Relaxed surfaces of C2Ni5Cu10 (P3m1)

Miller indices refer to the conventional cell with roughly a = 2.5 Å, c = 33.2 Å. A slab's termination, or an adsorbate's site, needn't be the most stable one. Unless it was free, the lattice is the bulk crystal's, which may come from another functional.

A (0001) slab (2 C, 10 Cu and 5 Ni atoms, net moment 3 μB), relaxed in r2SCAN with the first 11 atoms held:
17
Lattice="2.5027 0 0 -1.2514 2.1674 0 0 0 45.1582" pbc="T T F"
Cu 0 0 11.396
Cu 1.251 0.722 13.47
Cu 0 1.445 15.546
Cu 0 0 17.624
Cu 1.251 0.722 19.703
Ni 0 1.445 21.746
Ni 0 0 23.719
Ni 1.251 0.722 25.694
Cu 0 0 27.749
Cu 0 1.445 29.827
Cu 1.251 0.722 31.904
C 0.681 1.052 7.326
C -0.562 1.769 7.324
Ni -0.001 1.445 9.357
Cu -1.251 2.167 33.985
Cu 0.001 1.444 36.062
Ni 1.252 0.722 38.076

A (01-11) slab (10 C, 50 Cu and 25 Ni atoms, net moment 16.9 μB), relaxed in r2SCAN with the first 54 atoms held:
85
Lattice="2.5027 0 0 -1.2514 33.2501 0 0 0 29.6233" pbc="T T F"
Cu 1.251 8.722 11.336
Ni 0 18.895 11.396
Cu 1.251 27.21 11.577
Cu 0 12.917 11.786
C 1.251 0.42 11.879
Cu 1.251 20.993 11.983
Cu 0 6.697 12.193
Ni 1.251 16.972 12.245
Cu 0 29.331 12.162
C 0 0.311 12.61
Cu 1.251 10.889 12.643
Cu 0 23.113 12.568
Ni 1.251 31.404 12.751
Cu 1.251 4.674 13.049
Ni 0 15.05 13.095
Cu 1.251 25.233 13.154
Cu 0 8.863 13.499
Ni 1.251 19.037 13.558
Cu 0 27.351 13.739
Ni 0 2.695 13.902
Cu 1.251 13.059 13.949
C 0 0.561 14.041
Cu 0 21.134 14.145
Cu 1.251 29.472 14.325
Cu 1.251 6.838 14.355
Ni 0 17.113 14.408
Cu 1.251 23.255 14.731
C 1.251 0.452 14.773
Cu 0 11.031 14.805
Ni 0 31.546 14.913
Cu 0 4.816 15.211
Ni 1.251 15.192 15.258
Cu 0 25.374 15.317
Cu 1.251 9.004 15.662
Ni 0 19.178 15.721
Cu 1.251 27.492 15.902
Ni 1.251 2.836 16.065
Cu 0 13.2 16.112
C 1.251 0.703 16.204
Cu 1.251 21.276 16.308
Cu 0 6.98 16.518
Cu 0 29.613 16.488
Ni 1.251 17.254 16.571
C 0 0.594 16.935
Cu 0 23.396 16.894
Cu 1.251 11.172 16.968
Ni 1.251 31.687 17.076
Cu 1.251 4.957 17.374
Ni 0 15.333 17.421
Cu 1.251 25.516 17.479
Cu 0 9.146 17.825
Cu 0 27.634 18.065
Ni 0 2.978 18.228
Cu 1.251 13.341 18.275
Ni 0 18.662 7.313
Cu 1.251 20.791 7.669
Ni 1.251 16.702 8.045
Cu 0 22.919 8.242
Cu 1.251 25.068 8.833
Ni 0 14.779 8.862
Ni 1.251 18.799 9.317
Cu 0 27.243 9.446
Cu 1.251 12.762 9.625
Cu 0 20.908 9.82
Ni 0 16.828 10.136
Cu 1.251 29.448 10.078
Cu 1.251 23.019 10.394
Cu 0 10.747 10.478
Ni 0 32.04 10.786
Ni 1.251 14.898 10.963
Cu 0 25.129 10.972
C 0 0.626 18.392
Cu 1.251 7.147 18.698
Cu 1.251 29.721 18.659
C 1.251 0.582 19.139
Cu 0 11.298 19.133
Ni 0 31.798 19.117
Cu 0 5.157 19.533
Cu 1.251 9.271 20.009
Ni 1.251 3.187 20.266
C 1.251 1.147 20.508
Cu 0 7.238 20.886
C 0 1.534 21.126
Cu 1.251 5.187 21.727
Ni 0 3.034 22.331

A (10-11) slab (10 C, 50 Cu and 25 Ni atoms, net moment 16.5 μB), relaxed in r2SCAN with the first 45 atoms held:
85
Lattice="2.5027 0 0 1.2514 33.2501 0 0 0 28.0657" pbc="T T F"
Ni 2.503 18.142 11.396
Cu 1.251 28.53 11.35
Cu 1.251 10.042 11.591
C 1.251 32.87 11.634
Ni 2.503 1.753 11.773
Cu 2.503 24.338 11.8
Ni 1.251 16.124 11.988
Cu 2.503 7.921 12.176
Ni 2.503 30.51 12.204
Cu 1.251 20.145 12.251
C 2.503 32.666 12.344
Ni 2.503 14.108 12.58
Cu 1.251 26.362 12.657
Cu 1.251 5.802 12.762
Cu 2.503 22.171 13.107
Cu 1.251 12.023 13.168
Cu 2.503 3.685 13.347
Cu 2.503 28.389 13.513
Ni 1.251 18.001 13.558
Cu 2.503 9.9 13.753
C 2.503 32.728 13.797
Ni 1.251 1.612 13.936
Cu 1.251 24.197 13.963
Ni 2.503 15.983 14.151
Cu 1.251 7.78 14.339
Cu 2.503 20.004 14.413
Ni 1.251 30.368 14.366
C 1.251 32.525 14.507
Ni 1.251 13.967 14.743
Cu 2.503 26.221 14.819
Cu 2.503 5.661 14.924
Cu 2.503 11.881 15.331
Cu 1.251 22.03 15.27
Cu 1.251 3.544 15.51
Ni 2.503 17.859 15.721
Cu 1.251 28.248 15.676
Cu 1.251 9.759 15.916
C 1.251 32.587 15.959
Ni 2.503 1.471 16.099
Cu 2.503 24.056 16.126
Ni 1.251 15.842 16.314
Cu 2.503 7.639 16.502
Ni 2.503 30.227 16.529
Cu 1.251 19.863 16.576
C 2.503 32.384 16.67
Ni 2.503 18.387 7.3
Ni 1.251 16.361 7.788
Cu 1.251 20.443 7.924
Ni 2.503 14.362 8.356
Cu 1.251 12.271 8.84
Cu 2.503 22.461 8.762
Ni 1.251 18.282 9.311
Cu 2.503 10.171 9.417
Cu 1.251 24.476 9.634
Ni 2.503 16.234 9.881
Cu 1.251 8.069 10.011
Cu 2.503 20.304 10.083
Ni 1.251 14.215 10.454
Cu 2.503 26.503 10.49
Cu 2.503 5.955 10.594
Cu 1.251 22.318 10.93
Cu 2.503 12.138 11.001
Cu 1.251 3.843 11.182
Ni 2.503 13.831 16.831
Cu 1.251 26.024 16.987
Cu 1.251 5.554 17.103
Cu 2.503 21.806 17.414
Cu 1.251 11.738 17.495
Cu 2.503 3.487 17.677
Cu 2.503 28.003 17.808
Ni 1.251 1.437 18.124
Cu 2.503 9.61 18.081
C 2.503 32.703 18.101
Cu 1.251 23.733 18.255
Cu 1.251 7.494 18.684
Ni 1.251 29.822 18.838
C 1.251 32.591 18.866
Cu 2.503 25.637 19.103
Cu 2.503 5.373 19.285
Cu 1.251 3.225 19.848
Cu 1.251 27.514 19.927
C 1.251 31.588 19.946
Ni 2.503 1.02 20.054
C 2.503 31.005 20.358
Ni 2.503 29.261 21.001

A (10-12) slab (10 C, 50 Cu and 25 Ni atoms, net moment 15.8 μB), relaxed in r2SCAN with the first 47 atoms held:
85
Lattice="2.5027 0 0 0 33.4614 0 0 0 28.6407" pbc="T T F"
Ni 0 17.653 11.368
Cu 0 7.403 11.486
Ni 1.251 15.601 11.829
Cu 1.251 5.251 11.934
Cu 1.251 28.022 11.994
Cu 0 23.81 12.173
Ni 0 13.551 12.29
Cu 0 3.101 12.382
Cu 1.251 19.597 12.351
C 1.251 32.335 12.558
Cu 1.251 11.432 12.741
Ni 1.251 0.993 12.835
Ni 0 29.943 12.974
Cu 0 9.276 13.188
Cu 1.251 25.774 13.158
Cu 0 21.564 13.336
C 0 32.086 13.254
Ni 1.251 17.372 13.518
Cu 1.251 7.122 13.636
Ni 0 15.32 13.978
Cu 0 4.97 14.083
Cu 0 27.742 14.144
Cu 1.251 23.53 14.322
Ni 1.251 13.271 14.439
Cu 1.251 2.82 14.531
Cu 0 19.316 14.5
C 0 32.054 14.707
Cu 0 11.151 14.891
Ni 0 0.713 14.984
Ni 1.251 29.662 15.123
Cu 1.251 8.996 15.338
Cu 0 25.494 15.307
C 1.251 31.805 15.403
Cu 1.251 21.283 15.486
Ni 0 17.091 15.667
Cu 0 6.842 15.785
Ni 1.251 15.04 16.127
Cu 1.251 4.689 16.232
Cu 1.251 27.461 16.293
Cu 0 23.249 16.471
Ni 0 12.99 16.588
Cu 1.251 19.035 16.649
Cu 0 2.539 16.68
C 1.251 31.773 16.856
Cu 1.251 10.87 17.04
Ni 1.251 0.432 17.133
Ni 0 29.381 17.272
Ni 0 18.207 7.298
Ni 1.251 16.158 7.645
Ni 0 14.135 8.076
Cu 1.251 20.207 8.057
Cu 1.251 12.039 8.419
Cu 0 9.942 8.85
Cu 0 22.153 9.025
Cu 1.251 7.863 9.288
Ni 1.251 17.955 9.299
Cu 0 5.8 9.682
Ni 0 15.874 9.729
Cu 1.251 24.101 10.02
Cu 1.251 3.787 10.076
Ni 1.251 13.826 10.169
Cu 0 19.91 10.204
Ni 0 1.812 10.266
Cu 0 11.722 10.582
C 0 0.098 10.838
Cu 1.251 9.585 11.032
Cu 0 26.058 11.007
Cu 1.251 21.857 11.177
C 1.251 33.036 11.314
Cu 1.251 25.191 17.448
Cu 0 8.742 17.486
C 0 31.468 17.513
Cu 0 20.913 17.611
Cu 1.251 6.626 17.932
Cu 0 4.532 18.372
Cu 0 27.089 18.521
Cu 1.251 22.78 18.565
Cu 1.251 2.466 18.832
C 0 30.764 18.764
Ni 0 0.442 19.134
C 1.251 30.229 19.236
Cu 0 24.623 19.503
Ni 1.251 28.59 20.093
Cu 1.251 26.257 20.737
Ni 0 27.923 21.939

A (10-10) slab (10 C, 50 Cu and 25 Ni atoms, net moment 16.3 μB), relaxed in r2SCAN with the first 40 atoms held:
85
Lattice="2.5027 0 0 0 33.1794 0 0 0 27.1446" pbc="T T F"
Cu 0 6.334 11.405
Cu 0 12.567 11.405
Ni 0 18.558 11.405
Cu 0 24.768 11.405
Ni 0 30.952 11.405
C 0 33.113 11.405
Cu 1.251 4.26 12.127
Cu 1.251 10.488 12.127
Ni 1.251 16.583 12.127
Cu 1.251 20.613 12.127
Cu 1.251 26.843 12.127
C 0 0.091 12.85
Ni 0 2.229 12.85
Cu 0 8.41 12.85
Ni 0 14.61 12.85
Cu 0 22.691 12.85
Cu 0 28.921 12.85
Cu 1.251 6.334 13.572
Cu 1.251 12.567 13.572
Ni 1.251 18.558 13.572
Cu 1.251 24.768 13.572
Ni 1.251 30.952 13.572
C 1.251 33.113 13.572
Cu 0 4.26 14.295
Cu 0 10.488 14.295
Ni 0 16.583 14.295
Cu 0 20.613 14.295
Cu 0 26.843 14.295
C 1.251 0.091 15.017
Ni 1.251 2.229 15.017
Cu 1.251 8.41 15.017
Ni 1.251 14.61 15.017
Cu 1.251 22.691 15.017
Cu 1.251 28.921 15.017
Cu 0 6.334 15.74
Cu 0 12.567 15.74
Ni 0 18.558 15.74
Cu 0 24.768 15.74
Ni 0 30.952 15.74
C 0 33.113 15.74
Ni 0 18.557 7.298
Cu 1.251 20.644 7.791
Ni 1.251 16.57 7.916
Cu 0 22.706 8.496
Cu 0 8.374 8.597
Ni 0 14.614 8.607
Cu 1.251 6.326 9.228
Cu 1.251 12.571 9.232
Cu 1.251 24.768 9.233
Ni 1.251 18.578 9.314
Cu 0 10.51 9.885
Cu 0 4.286 9.952
Ni 0 16.572 10.013
Cu 0 20.638 9.956
Cu 0 26.839 9.953
Ni 1.251 2.224 10.63
Cu 1.251 8.445 10.682
Ni 1.251 14.598 10.715
Cu 1.251 22.699 10.669
Cu 1.251 28.911 10.681
C 1.251 0.382 10.8
Ni 1.251 16.599 16.394
Cu 1.251 4.319 16.465
Cu 1.251 10.453 16.462
Cu 1.251 20.554 16.46
Cu 1.251 26.78 16.47
Ni 0 2.306 17.043
Ni 0 14.643 17.095
C 0 0.325 17.152
Cu 0 22.564 17.161
Cu 0 28.802 17.156
Cu 0 8.38 17.275
C 1.251 0.26 17.921
Cu 1.251 6.293 17.94
Cu 1.251 12.633 17.899
Cu 1.251 24.546 17.876
Ni 1.251 30.676 18.07
Cu 0 10.579 18.536
Cu 0 26.504 18.601
Cu 0 4.19 18.651
Ni 1.251 2.007 18.997
C 1.251 32.504 19.062
Cu 1.251 28.435 19.298
C 0 31.948 19.509
Ni 0 30.248 20.264

A (01-14) slab (10 C, 50 Cu and 25 Ni atoms, net moment 16.3 μB), relaxed in r2SCAN with the first 30 atoms held:
85
Lattice="2.5027 0 0 0 34.2934 0 0 0 24.2731" pbc="T T F"
Cu 1.251 30.356 10.273
Cu 1.251 7.041 10.391
Ni 0 32.504 10.458
Ni 1.251 17.688 10.596
Ni 0 2.887 10.73
Cu 0 13.62 10.912
C 0 0.818 11.27
Cu 1.251 9.415 11.264
Ni 1.251 19.964 11.495
Cu 0 5.217 11.614
Cu 0 22.135 11.674
Ni 0 15.962 11.794
Cu 1.251 24.328 11.848
C 1.251 0.849 12.009
Cu 0 26.52 12.022
Cu 1.251 11.791 12.137
Cu 1.251 28.711 12.196
Cu 0 30.904 12.37
Cu 0 7.589 12.488
Ni 1.251 33.052 12.555
Ni 0 18.236 12.693
Ni 1.251 3.435 12.827
Cu 1.251 14.168 13.009
C 1.251 1.366 13.367
Cu 0 9.963 13.361
Ni 0 20.512 13.592
Cu 1.251 5.765 13.711
Cu 1.251 22.683 13.771
Ni 1.251 16.51 13.891
Cu 0 24.876 13.945
Cu 1.251 8.347 7.131
Cu 0 4.157 7.486
Ni 1.251 18.928 7.507
Cu 0 21.062 7.468
Cu 1.251 23.219 7.63
C 0 33.278 7.58
Ni 0 14.921 7.781
Cu 0 25.382 7.806
Cu 1.251 10.687 7.943
Cu 1.251 27.545 7.988
C 1.251 33.865 7.957
Cu 0 6.505 8.21
Cu 0 29.699 8.183
Ni 1.251 31.837 8.301
Ni 0 17.152 8.512
Ni 1.251 2.408 8.645
Cu 1.251 13.042 8.737
C 1.251 0.498 9.108
Cu 0 8.875 9.158
Cu 1.251 4.726 9.512
Ni 0 19.446 9.461
Cu 1.251 21.602 9.568
Ni 1.251 15.415 9.735
Cu 0 23.77 9.735
C 0 0.626 9.843
Cu 1.251 25.951 9.91
Cu 0 11.266 10.014
Cu 0 28.142 10.094
C 0 1.327 14.112
Cu 1.251 27.094 14.139
Cu 0 12.293 14.273
Cu 0 29.301 14.317
Cu 1.251 31.491 14.493
Cu 1.251 8.071 14.62
Ni 0 33.634 14.602
Ni 1.251 18.766 14.741
Ni 0 3.988 14.853
Cu 0 14.686 15.102
C 0 1.815 15.499
Cu 1.251 10.493 15.561
Ni 1.251 21.106 15.665
Cu 0 23.283 15.87
Cu 0 6.174 15.951
Ni 0 17.053 15.955
Cu 1.251 25.488 16.043
C 1.251 2.199 16.149
Cu 0 27.715 16.23
Cu 1.251 12.898 16.333
Cu 1.251 29.95 16.414
Ni 1.251 0.174 16.538
Cu 0 8.602 16.623
Cu 0 32.216 16.577
Ni 0 19.36 16.669
Ni 1.251 3.977 16.879
Cu 1.251 15.289 17.105

A (10-13) slab (10 C, 50 Cu and 25 Ni atoms, net moment 16.3 μB), relaxed in r2SCAN with the first 34 atoms held:
85
Lattice="2.5027 0 0 1.2514 33.8106 0 0 0 25.4471" pbc="T T F"
Cu 2.503 6.864 10.79
Cu 1.251 4.687 11.1
Ni 2.503 17.1 11.324
C 2.503 32.093 11.317
Cu 2.503 2.513 11.41
Cu 1.251 21.295 11.41
Cu 2.503 25.508 11.499
Ni 1.251 29.68 11.581
Ni 1.251 0.381 11.729
Ni 1.251 15.023 11.653
Ni 2.503 12.948 11.983
C 1.251 31.801 11.996
Cu 1.251 10.804 12.299
Cu 1.251 18.978 12.428
Cu 2.503 23.194 12.518
Cu 2.503 8.625 12.608
Cu 1.251 27.409 12.608
Cu 1.251 6.447 12.917
Cu 2.503 4.27 13.227
C 1.251 31.676 13.444
Cu 1.251 2.096 13.537
Ni 1.251 16.683 13.451
Cu 2.503 20.878 13.537
Cu 1.251 25.091 13.626
Ni 2.503 29.263 13.708
Ni 2.503 14.606 13.78
Ni 1.251 33.775 13.856
Ni 1.251 12.531 14.11
C 2.503 31.384 14.123
Cu 2.503 10.387 14.426
Cu 2.503 18.561 14.555
Cu 1.251 22.777 14.645
Cu 1.251 8.208 14.735
Cu 2.503 26.992 14.735
Ni 2.503 17.866 7.291
Cu 2.503 26.565 7.428
Ni 1.251 15.801 7.517
Ni 2.503 13.752 7.824
Cu 1.251 11.625 8.034
Cu 1.251 19.823 8.159
Cu 2.503 9.481 8.328
Cu 2.503 24.13 8.272
Cu 1.251 28.466 8.431
Cu 1.251 7.34 8.649
Cu 2.503 5.202 8.949
Cu 2.503 21.745 9.18
Cu 1.251 3.083 9.252
Ni 1.251 17.514 9.275
Cu 1.251 25.963 9.399
C 1.251 32.975 9.394
Ni 2.503 0.987 9.5
Ni 2.503 15.409 9.578
Ni 2.503 30.292 9.577
Ni 1.251 13.333 9.888
C 2.503 32.444 9.897
Cu 2.503 11.203 10.163
Cu 2.503 19.433 10.289
Cu 1.251 23.591 10.354
Cu 1.251 9.044 10.469
Cu 2.503 27.865 10.483
Cu 2.503 6.052 15.065
Cu 1.251 3.903 15.372
Ni 2.503 16.256 15.554
C 2.503 31.541 15.578
Cu 2.503 1.78 15.678
Cu 1.251 20.445 15.659
Ni 1.251 14.202 15.846
Cu 2.503 24.546 15.782
Ni 2.503 33.504 15.866
Ni 1.251 28.655 16.022
Ni 2.503 12.141 16.159
C 1.252 31.358 16.324
Cu 1.251 9.982 16.554
Cu 1.251 18.075 16.675
Cu 2.503 22.281 16.766
Cu 1.251 26.296 16.822
Cu 2.503 7.802 16.872
Cu 1.251 5.622 17.202
C 1.252 30.28 17.329
Cu 2.503 3.444 17.515
Cu 2.503 19.956 17.686
C 2.503 29.663 17.689
Ni 1.251 32.849 17.74
Cu 1.251 1.245 17.802
Ni 2.503 27.867 18.141

A (10-14) slab (10 C, 50 Cu and 25 Ni atoms, net moment 15.5 μB), relaxed in r2SCAN with the first 31 atoms held:
85
Lattice="2.5027 0 0 0 34.2934 0 0 0 24.2869" pbc="T T F"
Cu 1.251 5.762 10.273
C 0 31.459 10.266
Cu 0 3.571 10.447
Ni 1.251 29.034 10.379
Cu 1.251 1.382 10.621
Cu 1.251 18.3 10.562
Ni 0 33.528 10.807
Cu 0 22.502 10.913
C 1.251 31.125 10.926
Cu 1.251 26.703 11.264
Ni 1.251 15.946 11.44
Ni 0 13.853 11.64
Ni 1.251 11.761 11.84
Cu 0 20.127 11.786
Cu 0 9.602 12.023
Cu 1.251 24.327 12.137
Cu 1.251 7.407 12.196
Cu 0 5.214 12.37
C 1.251 30.911 12.363
Cu 1.251 3.023 12.544
Ni 0 28.486 12.476
Cu 0 0.834 12.718
Cu 0 17.752 12.659
Ni 1.251 32.98 12.904
Cu 1.251 21.954 13.01
C 0 30.577 13.023
Cu 0 26.155 13.361
Ni 0 15.398 13.537
Ni 1.251 13.305 13.737
Ni 0 11.213 13.937
Cu 1.251 19.579 13.883
Cu 1.251 28.033 7.269
Ni 1.251 16.939 7.444
Ni 0 14.869 7.555
Ni 1.251 12.811 7.741
Cu 0 21.245 7.671
Cu 0 10.679 7.818
Cu 1.251 25.523 7.943
Cu 1.251 8.524 7.979
Cu 0 6.37 8.164
Cu 1.251 4.221 8.33
Cu 0 18.862 8.387
Ni 0 29.811 8.434
C 1.251 32.471 8.409
Cu 0 2.091 8.501
Ni 1.251 34.282 8.619
Cu 1.251 23.107 8.725
C 0 31.901 8.871
Cu 0 27.277 9.18
Ni 0 16.489 9.407
Ni 1.251 14.367 9.591
Cu 1.251 20.663 9.676
Ni 0 12.275 9.775
Cu 1.251 10.131 9.917
Cu 0 24.872 10.002
Cu 0 7.958 10.088
Cu 1.251 9.044 14.117
Cu 0 23.713 14.23
Cu 0 6.87 14.313
Cu 1.251 4.694 14.489
C 0 30.645 14.489
Cu 0 2.527 14.662
Ni 1.251 27.734 14.717
Cu 1.251 0.387 14.835
Cu 1.251 17.222 14.756
Ni 0 32.584 14.889
Cu 0 21.366 15.129
C 1.251 30.401 15.222
Cu 1.251 25.396 15.47
Ni 1.251 14.831 15.605
Ni 0 12.768 15.773
Ni 1.251 10.694 15.957
Cu 0 18.977 16.058
C 1.251 29.228 16.115
Cu 0 8.521 16.226
Cu 1.251 6.323 16.415
Cu 1.251 23.151 16.362
C 0 28.576 16.403
Cu 0 4.127 16.595
Ni 1.251 31.813 16.714
Cu 1.251 1.933 16.772
Cu 0 16.595 16.762
Ni 0 26.833 16.933
Cu 0 34.014 16.919
Cu 1.251 20.807 17.149

A (01-14) slab (10 C, 50 Cu and 25 Ni atoms, net moment 16.4 μB), relaxed in r2SCAN with the first 32 atoms held:
85
Lattice="2.5027 0 0 0 34.2934 0 0 0 24.4427" pbc="T T F"
C 0 0.302 10.264
Cu 1.251 25.972 10.277
Cu 0 11.243 10.392
Cu 0 28.163 10.451
Cu 1.251 30.356 10.625
Cu 1.251 7.041 10.743
Ni 0 32.504 10.81
Ni 1.251 17.688 10.948
Ni 0 2.887 11.082
Cu 0 13.62 11.264
C 0 0.818 11.622
Cu 1.251 9.415 11.616
Ni 1.251 19.964 11.847
Cu 0 5.217 11.966
Cu 0 22.135 12.026
Ni 0 15.962 12.146
Cu 1.251 24.328 12.2
C 1.251 0.849 12.361
Cu 0 26.52 12.374
Cu 1.251 11.791 12.489
Cu 1.251 28.711 12.548
Cu 0 30.904 12.722
Cu 0 7.589 12.84
Ni 1.251 33.052 12.907
Ni 0 18.236 13.045
Ni 1.251 3.435 13.179
Cu 1.251 14.168 13.361
C 1.251 1.366 13.719
Cu 0 9.963 13.713
Ni 0 20.512 13.944
Cu 1.251 5.765 14.063
Cu 1.251 22.683 14.123
Cu 0 12.58 7.151
Cu 1.251 8.32 7.49
Cu 0 21.054 7.82
Cu 0 4.073 7.885
Ni 1.251 18.919 7.86
C 0 33.226 7.87
Cu 1.251 23.21 7.986
Ni 0 14.897 8.092
Cu 1.251 10.699 8.21
Cu 0 25.371 8.168
Cu 1.251 27.527 8.343
C 1.251 33.788 8.28
Cu 0 29.666 8.523
Cu 0 6.47 8.566
Ni 1.251 31.777 8.599
Ni 0 17.136 8.858
Ni 1.251 2.296 9.039
Cu 1.251 13.059 9.18
C 1.251 0.336 9.501
Cu 0 8.889 9.501
Ni 0 19.444 9.811
Cu 1.251 4.696 9.871
Cu 1.251 21.602 9.921
Ni 1.251 15.421 10.071
Cu 0 23.777 10.092
Ni 1.251 16.464 14.244
Cu 0 24.895 14.313
C 0 1.329 14.464
Cu 1.251 27.103 14.495
Cu 0 12.298 14.606
Cu 0 29.305 14.673
Cu 1.251 31.494 14.845
Ni 0 33.637 14.949
Cu 1.251 8.065 14.971
Ni 1.251 18.773 15.073
Ni 0 3.987 15.208
Cu 0 14.706 15.529
C 0 1.818 15.851
Cu 1.251 10.47 15.898
Ni 1.251 21.102 16.014
Ni 0 17.073 16.226
Cu 0 23.282 16.223
Cu 0 6.17 16.304
Cu 1.251 25.494 16.406
C 1.251 2.204 16.5
Cu 1.251 12.863 16.618
Cu 0 27.72 16.589
Cu 1.251 29.955 16.767
Ni 1.251 0.177 16.887
Cu 0 32.221 16.928
Cu 0 8.588 16.977
Ni 0 19.352 17.02
Ni 1.251 3.98 17.236
